Relaxed surfaces of AlCo3Mn2 (Cmmm)

Miller indices refer to the conventional cell with roughly a = 2.9 Å, b = 12.2 Å, c = 4.1 Å. A slab's termination, or an adsorbate's site, needn't be the most stable one. Unless it was free, the lattice is the bulk crystal's, which may come from another functional.

A (010) slab (2 Al, 6 Co and 4 Mn atoms, net moment 22.6 μB), relaxed in r2SCAN with the first 4 atoms held:
12
Lattice="2.8825 0 0 0 4.0192 0 0 0 24.6211" pbc="T T F"
Al 1.441 0 11.34
Co 0 2.01 11.34
Mn 1.441 2.01 13.281
Co 0 0 13.464
Mn 0 2.01 6.921
Co 1.441 0 7.484
Co 0 0 9.275
Mn 1.441 2.01 9.335
Co 1.441 0 15.341
Mn 0 2.01 15.568
Al 0 0 17.409
Co 1.441 2.01 17.541

A (001) slab (3 Al, 9 Co and 6 Mn atoms, net moment 33.5 μB), relaxed in r2SCAN with the first 6 atoms held:
18
Lattice="2.8825 0 0 -1.4413 6.1411 0 0 0 24.328" pbc="T T F"
Co 1.441 0 11.159
Mn 0 1.941 11.159
Mn 1.441 4.2 11.159
Al 0 0 13.169
Co 1.441 2.124 13.169
Co 0 4.017 13.169
Co 1.441 0 7.11
Mn 0 1.917 7.159
Mn 1.441 4.224 7.159
Al 0 0 9.158
Co 1.441 2.115 9.152
Co 0 4.026 9.152
Co 1.441 0 15.158
Mn 0 1.958 15.193
Mn 1.441 4.183 15.193
Al 0 0 17.131
Co 1.441 2.13 17.176
Co 0 4.011 17.176

A (131) slab (6 Al, 18 Co and 12 Mn atoms, net moment 67 μB), relaxed in r2SCAN:
36
Lattice="4.946 0 0 -2.4261 7.0752 0 0 0 24.551" pbc="T T F"
Mn -1.532 5.734 7.102
Co 4.135 1.125 7.223
Mn 1.677 1.202 7.226
Co 2.633 3.438 7.176
Al 0.143 3.532 7.224
Co 0.957 5.98 7.312
Co 0.892 2.33 9.226
Mn 1.752 4.593 9.156
Co 0.091 6.992 9.187
Mn 0.045 0.058 9.256
Al 3.362 2.344 9.255
Co -0.738 4.743 9.269
Mn 0.053 3.43 11.212
Co -1.589 5.817 11.219
Al 1.678 1.165 11.268
Co 4.153 1.157 11.257
Co 2.522 3.589 11.296
Mn 0.885 5.963 11.309
Mn 3.315 2.275 13.242
Co 2.473 0.006 13.294
Co 0.842 2.421 13.332
Co 1.678 4.649 13.255
Mn -0.799 4.808 13.339
Al -2.424 7.074 13.283
Mn 1.635 1.105 15.295
Co -0.008 3.495 15.282
Co -1.638 5.908 15.325
Al 0.838 5.895 15.297
Co 4.109 1.246 15.364
Mn 2.447 3.646 15.395
Co 3.243 2.259 17.239
Co 2.491 0.038 17.328
Al -0.889 4.706 17.327
Mn 2.523 7.037 17.326
Mn 0.785 2.505 17.449
Co 1.567 4.801 17.375

A (021) slab (8 Al, 24 Co and 16 Mn atoms, net moment 90.7 μB), relaxed in r2SCAN:
48
Lattice="2.8825 0 0 0 14.6788 0 0 0 27.7319" pbc="T T F"
Al 0 14.596 7.299
Mn 0 2.853 7.664
Mn 1.441 10.096 7.652
Co 0 5.674 8.389
Co 1.441 12.809 8.353
Co 1.441 1.179 8.746
Co 0 8.287 8.697
Co 1.441 4.058 9.303
Co 0 11.242 9.314
Mn 0 14.203 9.918
Mn 1.441 6.808 9.958
Al 0 2.229 10.497
Al 1.441 9.502 10.497
Mn 0 4.927 11.144
Mn 1.441 12.263 11.078
Co 1.441 0.466 11.67
Co 0 7.774 11.694
Co 0 10.627 12.147
Co 1.441 3.305 12.195
Co 1.441 6.167 12.724
Co 0 13.519 12.675
Mn 0 1.689 13.267
Mn 1.441 9.018 13.253
Al 1.441 11.745 13.832
Al 0 4.398 13.9
Mn 0 7.126 14.479
Mn 1.441 14.455 14.464
Co 0 9.977 15.008
Co 1.441 2.624 15.057
Co 0 12.838 15.537
Co 1.441 5.516 15.585
Co 1.441 8.369 16.038
Co 0 0.999 16.062
Mn 1.441 11.217 16.588
Mn 0 3.881 16.654
Al 0 6.642 17.235
Al 1.441 13.914 17.235
Mn 1.441 1.94 17.814
Mn 0 9.336 17.774
Co 1.441 4.902 18.418
Co 0 12.086 18.428
Co 0 0.286 18.985
Co 1.441 7.857 19.035
Co 1.441 10.469 19.343
Co 0 3.335 19.379
Mn 0 6.047 20.08
Mn 1.441 13.291 20.068
Al 1.441 1.548 20.433

A (041) slab (10 Al, 30 Co and 20 Mn atoms, net moment 112.9 μB), relaxed in r2SCAN:
60
Lattice="2.8825 0 0 0 20.2315 0 0 0 26.4799" pbc="T T F"
Co 1.441 18.327 7.18
Co 0 5.395 7.717
Co 1.441 15.856 7.7
Mn 0 2.707 7.929
Mn 1.441 13.038 7.947
Al 0 20.108 8.415
Mn 1.441 7.448 8.481
Al 1.441 10.223 8.454
Mn 0 17.432 8.844
Co 1.441 4.333 9.124
Co 0 14.671 9.139
Co 1.441 1.505 9.513
Co 0 11.814 9.509
Co 0 8.886 9.947
Co 1.441 18.92 10.149
Mn 0 5.98 10.324
Mn 1.441 16.081 10.601
Al 0 3.114 10.785
Al 1.441 13.338 10.843
Mn 1.441 10.592 11.108
Mn 0 0.392 11.161
Co 1.441 7.697 11.439
Co 0 17.768 11.665
Co 1.441 4.786 11.911
Co 0 14.904 12.113
Co 1.441 1.895 12.479
Co 0 12.044 12.503
Mn 0 9.165 12.837
Mn 1.441 19.266 12.988
Al 0 6.393 13.112
Al 1.441 16.498 13.368
Mn 0 3.625 13.492
Mn 1.441 13.726 13.643
Co 0 0.765 14.001
Co 1.441 10.847 13.977
Co 1.441 7.987 14.367
Co 0 18.105 14.569
Co 1.441 5.123 14.814
Co 0 15.194 15.041
Mn 1.441 2.267 15.319
Mn 0 12.299 15.371
Al 0 9.553 15.636
Al 1.441 19.777 15.695
Mn 0 6.81 15.879
Mn 1.441 16.911 16.156
Co 0 3.971 16.331
Co 1.441 14.005 16.533
Co 0 1.155 16.967
Co 1.441 11.077 16.971
Co 1.441 8.22 17.341
Co 0 18.558 17.356
Mn 1.441 5.459 17.635
Al 0 12.668 18.026
Mn 0 15.444 17.999
Al 1.441 2.783 18.065
Mn 0 9.853 18.533
Mn 1.441 20.184 18.551
Co 0 7.035 18.78
Co 1.441 17.496 18.763
Co 0 4.564 19.3

A (031) slab (8 Al, 24 Co and 16 Mn atoms, net moment 91.6 μB), relaxed in r2SCAN with the first 18 atoms held:
48
Lattice="2.8825 0 0 0 17.2115 0 0 0 25.6983" pbc="T T F"
Co 1.441 4.332 11.334
Mn 1.441 7.221 11.314
Co 1.441 1.408 11.388
Al 1.441 10.014 11.388
Co 1.441 15.696 11.442
Mn 1.441 12.807 11.462
Mn 0 0.023 12.748
Al 0 2.816 12.822
Co 0 11.421 12.822
Co 0 14.345 12.768
Mn 0 5.609 12.896
Co 0 8.498 12.876
Co 1.441 7.147 14.202
Mn 1.441 10.036 14.182
Co 1.441 1.3 14.31
Co 1.441 4.224 14.256
Al 1.441 12.829 14.256
Mn 1.441 15.622 14.33
Mn 0 17.161 7.095
Co 0 2.59 7.254
Mn 1.441 4.481 8.315
Co 1.441 15.599 8.45
Co 1.441 1.352 8.523
Mn 1.441 10.086 8.49
Al 1.441 7.216 8.649
Co 1.441 12.985 8.621
Co 0 8.664 9.887
Co 0 11.585 9.851
Mn 0 14.396 9.945
Mn 0 2.804 9.971
Co 0 5.685 9.965
Al 0 17.152 9.993
Mn 0 2.846 15.588
Co 0 17.142 15.615
Al 0 5.628 15.7
Mn 0 8.404 15.741
Co 0 11.332 15.744
Co 0 14.235 15.777
Co 1.441 10.037 17.024
Mn 1.441 1.233 17.113
Al 1.441 15.694 17.121
Co 1.441 4.064 17.213
Co 1.441 6.999 17.203
Mn 1.441 12.813 17.161
Co 0 2.659 18.447
Al 0 8.498 18.397
Co 0 0.091 18.607
Mn 0 5.556 18.581
